Relaxed structures from a DFT study of gaseous Sc(OH)3; name: trihydroxoscandium

They can include metastable forms and fragments. An ion may have rearranged or come apart. Learned potentials proposed many of the starting structures.

The neutral form of Sc(OH)3 (3 H, 3 O and 1 Sc atoms, singlet), relaxed in ωB97X-D3(BJ):
7
pbc="F F F"
Sc -0.012 -0.006 -0.008
O -0.215 -1.108 1.5
H -0.449 -1.488 2.341
O 1.125 -0.533 -1.409
H 1.74 -0.988 -1.977
O -0.923 1.635 -0.099
H -1.267 2.487 -0.349

The cation of Sc(OH)3 (3 H, 3 O and 1 Sc atoms, charge +1, doublet), relaxed in ωB97X-D3(BJ):
7
pbc="F F F"
Sc -0.709 -0.494 0.273
O -0.028 -0.871 1.896
H 0.458 -0.982 2.716
O 0.27 -0.601 -1.401
H 0.984 -0.363 -2.006
O -0.701 1.26 -0.561
H -0.274 2.051 -0.917

The anion of Sc(OH)3 (3 H, 3 O and 1 Sc atoms, charge -1, doublet), relaxed in ωB97X-D3(BJ):
7
pbc="F F F"
Sc -0.277 -0.338 -0.213
O -0.504 -0.635 1.699
H -0.051 -1.182 2.338
O 1.529 -0.694 -0.847
H 2.019 -0.435 -1.626
O -0.999 1.364 -0.825
H -1.716 1.92 -0.525
